Relaxed structures from a DFT study of gaseous Hf(MeCp)(NMe2)2; name: bis(dimethylamido)(methylcyclopentadienyl)hafnium

They can include metastable forms and fragments. An ion may have rearranged or come apart. Learned potentials proposed many of the starting structures.

The neutral form of Hf(MeCp)(NMe2)2 (10 C, 19 H, 1 Hf and 2 N atoms, doublet), relaxed in ωB97X-D3(BJ):
32
pbc="F F F"
Hf -0.204 -0.041 0.25
C -1.139 -2.211 -0.465
C 0.195 -2.243 -0.972
C 0.583 -2.271 -2.424
C 1.071 -2.242 0.136
C 0.301 -2.215 1.334
C -1.067 -2.231 0.959
H -2.045 -2.256 -1.069
H 1.6 -1.881 -2.573
H 0.556 -3.301 -2.816
H -0.105 -1.662 -3.029
H 2.16 -2.238 0.084
H 0.693 -2.235 2.351
H -1.915 -2.22 1.645
C -2.706 0.937 1.881
N -1.344 1.182 1.454
C -0.808 2.405 2.021
H -3.099 0.014 1.425
H -3.385 1.761 1.582
H -2.784 0.83 2.982
H -0.825 2.388 3.128
H 0.243 2.551 1.717
H -1.377 3.3 1.695
C 2.555 0.687 -1.33
N 1.242 0.964 -0.797
C 0.806 2.316 -1.116
H 3.315 1.389 -0.933
H 2.876 -0.331 -1.066
H 2.578 0.776 -2.435
H 1.465 3.087 -0.668
H -0.218 2.501 -0.741
H 0.779 2.491 -2.209

The cation of Hf(MeCp)(NMe2)2 (10 C, 19 H, 1 Hf and 2 N atoms, charge +1, singlet), relaxed in ωB97X-D3(BJ):
32
pbc="F F F"
Hf 0.411 0.341 -0.515
C -0.695 -1.753 -1.093
C -1.721 -0.756 -1.065
C -2.91 -0.738 -0.146
C -1.44 0.152 -2.117
C -0.265 -0.291 -2.803
C 0.17 -1.489 -2.189
H -0.631 -2.606 -0.415
H -3.671 -1.441 -0.52
H -3.369 0.258 -0.1
H -2.64 -1.049 0.874
H -2.042 1.024 -2.38
H 0.182 0.182 -3.68
H 1.039 -2.08 -2.48
C 0.032 1.473 2.343
N -0.387 1.482 0.943
C -1.54 2.356 0.747
H 0.861 0.77 2.506
H 0.355 2.478 2.669
H -0.802 1.159 2.995
H -1.29 3.397 1.017
H -2.394 2.041 1.372
H -1.867 2.358 -0.305
C 2.549 -2.009 0.283
N 1.957 -0.69 0.168
C 2.826 0.388 0.641
H 1.855 -2.768 -0.101
H 3.491 -2.075 -0.288
H 2.772 -2.249 1.337
H 3.787 0.406 0.101
H 2.353 1.39 0.475
H 3.023 0.341 1.726

The anion of Hf(MeCp)(NMe2)2 (10 C, 19 H, 1 Hf and 2 N atoms, charge -1, singlet), relaxed in ωB97X-D3(BJ):
32
pbc="F F F"
Hf -0.168 -0.046 0.326
C -1.24 -2.111 -0.308
C 0.038 -2.307 -0.937
C 0.26 -2.326 -2.423
C 1.027 -2.339 0.055
C 0.426 -2.185 1.343
C -0.991 -2.128 1.121
H -2.201 -2.232 -0.806
H 1.313 -2.534 -2.669
H -0.362 -3.096 -2.911
H -0.01 -1.348 -2.861
H 2.102 -2.392 -0.132
H 0.939 -2.282 2.298
H -1.748 -2.017 1.9
C -2.537 1.12 1.92
N -1.14 1.294 1.615
C -0.566 2.428 2.285
H -2.952 0.269 1.35
H -3.149 2.01 1.649
H -2.716 0.924 3.003
H -0.634 2.351 3.394
H 0.505 2.521 2.036
H -1.064 3.386 2.002
C 2.317 0.497 -1.739
N 1.17 0.903 -0.978
C 0.917 2.319 -1.132
H 3.235 1.057 -1.449
H 2.528 -0.572 -1.591
H 2.179 0.662 -2.833
H 1.767 2.944 -0.767
H 0.018 2.624 -0.569
H 0.738 2.603 -2.193
